Relaxed crystal structures

PCl5 (P4/n), relaxed in r2SCAN+D4:
{"group": "P4/n", "origin": 2, "cell": {"a": 9.168, "c": 7.5}, "sites": [["P", "2a", 0.25, 0.75, 0], ["P", "2c", 0.25, 0.25, 0.3815], ["Cl", "2c", 0.25, 0.25, 0.0963], ["Cl", "2c", 0.25, 0.25, 0.6743], ["Cl", "8g", 0.03, 0.168, 0.3856], ["Cl", "8g", 0.0827, 0.797, 0.1495]]}

PCl5 (I4/m), relaxed in r2SCAN+D4:
{"group": "I4/m", "cell": {"a": 8.66, "c": 12.058}, "sites": [["P", "2a", 0, 0, 0], ["P", "4d", 0, 0.5, 0.25], ["Cl", "2b", 0, 0, 0.5], ["Cl", "4e", 0, 0, 0.1774], ["Cl", "8h", 0.2244, 0.1089, 0], ["Cl", "16i", 0.5479, 0.1785, 0.1567]]}

PCl5 (P-43m), relaxed in r2SCAN+D4:
{"group": "P-43m", "cell": {"a": 5.633}, "sites": [["P", "1a", 0, 0, 0], ["Cl", "1b", 0.5, 0.5, 0.5], ["Cl", "4e", 0.2027, 0.2027, 0.2027]]}

PCl5 (P-43m), relaxed in rev-vdW-DF2:
{"group": "P-43m", "cell": {"a": 5.626}, "sites": [["P", "1a", 0, 0, 0], ["Cl", "1b", 0.5, 0.5, 0.5], ["Cl", "4e", 0.2057, 0.2057, 0.2057]]}

(POCl3)(Cl2) (P21/m), relaxed in r2SCAN+D4:
{"group": "P2_1/m", "cell": {"a": 8.6, "b": 7.255, "c": 5.822, "beta": 100.24}, "sites": [["P", "2e", 0.8744, 0.25, 0.2194], ["O", "2e", 1.0161, 0.25, 0.1127], ["Cl", "2e", 0.9205, 0.25, 0.5679], ["Cl", "4f", 0.7336, 0.0343, 1.1309], ["Cl", "2e", 0.3053, 0.25, 0.371], ["Cl", "2e", 0.5165, 0.25, 0.5824]]}

(POCl3)(Cl2) (P21/m), relaxed in r2SCAN+D4:
{"group": "P2_1/m", "cell": {"a": 7.338, "b": 10.918, "c": 5.874, "beta": 121.16}, "sites": [["P", "2e", 0.4375, 0.25, 0.8067], ["O", "2e", 0.6104, 0.25, 0.7509], ["Cl", "2e", 0.5331, 0.25, 0.1912], ["Cl", "4f", 0.2481, 0.105, 0.6558], ["Cl", "4f", 0.8949, 0.0697, 0.9322]]}

(POCl3)(Cl2) (R3m), relaxed in r2SCAN+D4:
{"group": "R3m", "cell": {"a": 7.287, "c": 12.103}, "sites": [["P", "3a", 0, 0, 0], ["O", "3a", 0, 0, 0.1206], ["Cl", "3a", 0, 0, 0.505], ["Cl", "3a", 0, 0, 0.6696], ["Cl", "9b", 0.1437, 0.8563, 0.9311]]}
